Relaxed structures from a DFT study of gaseous ZrI2; name: zirconium diiodide

They can include metastable forms and fragments. An ion may have rearranged or come apart. Learned potentials proposed many of the starting structures.

The neutral form of ZrI2 (2 I and 1 Zr atoms, triplet), relaxed in ωB97X-D3(BJ):
3
pbc="F F F"
Zr 0.158 0.337 0.138
I -2.291 0.339 1.224
I 2.132 -0.676 -1.362

The cation of ZrI2 (2 I and 1 Zr atoms, charge +1, doublet), relaxed in ωB97X-D3(BJ):
3
pbc="F F F"
Zr 0.412 0.8 0.384
I -1.989 0.016 0.854
I 1.576 -0.817 -1.238

The anion of ZrI2 (2 I and 1 Zr atoms, charge -1, doublet), relaxed in ωB97X-D3(BJ):
3
pbc="F F F"
Zr 0 0.001 0
I -2.319 0.551 1.344
I 2.319 -0.552 -1.344
